Relaxed crystal structures

NaZn(SO4)F (C2/c), relaxed in r2SCAN:
{"group": "C2/c", "cell": {"a": 6.638, "b": 8.617, "c": 7.083, "beta": 114.08}, "sites": [["Na", "4e", 0, 0.3356, 0.25], ["Zn", "4a", 0, 0, 0], ["S", "4e", 0, 0.6799, 0.25], ["O", "8f", 0.1067, 0.2216, 0.6446], ["O", "8f", 0.1654, 0.4218, 0.9054], ["F", "4e", 0, 0.0852, 0.25]]}

KZn(SO4)F (C2/c), relaxed in r2SCAN:
{"group": "C2/c", "cell": {"a": 6.955, "b": 9.131, "c": 7.151, "beta": 113.5}, "sites": [["K", "4e", 0, 0.3426, 0.25], ["Zn", "4a", 0, 0, 0], ["S", "4e", 0, 0.6968, 0.25], ["O", "8f", 0.0912, 0.2089, 0.6354], ["O", "8f", 0.1656, 0.397, 0.8957], ["F", "4e", 0, 0.0712, 0.25]]}

RbZn(SO4)Cl (P21/c), relaxed in r2SCAN:
{"group": "P2_1/c", "cell": {"a": 7.265, "b": 9.65, "c": 8.388, "beta": 95.95}, "sites": [["Rb", "4e", 0.138, 0.0783, 0.3033], ["Zn", "4e", 0.4058, 0.696, 0.457], ["S", "4e", 0.3974, 0.0712, 0.7347], ["Cl", "4e", 0.1252, 0.6835, 0.5289], ["O", "4e", 0.2147, 0.0575, 0.6496], ["O", "4e", 0.3888, 0.1683, 0.8729], ["O", "4e", 0.4757, 0.5641, 0.2955], ["O", "4e", 0.465, 0.6234, 0.8712]]}

BaZn(CO3)F2 (P63/m), relaxed in r2SCAN:
{"group": "P6_3/m", "cell": {"a": 4.853, "c": 9.812}, "sites": [["Ba", "2b", 0, 0, 0], ["Zn", "2c", "1/3", "2/3", 0.25], ["C", "2d", "2/3", "1/3", 0.25], ["O", "6h", 0.3777, 0.1036, 0.25], ["F", "4f", "1/3", "2/3", 0.0456]]}

LiZn2F5 (C2/c), relaxed in r2SCAN:
{"group": "C2/c", "cell": {"a": 10.356, "b": 5.066, "c": 7.188, "beta": 111.45}, "sites": [["Li", "4a", 0, 0, 0], ["Zn", "8f", 0.1324, 0.492, 0.2258], ["F", "4e", 0, 0.2085, 0.25], ["F", "8f", 0.0858, 0.3369, 0.9485], ["F", "8f", 0.1844, 0.8391, 0.1502]]}
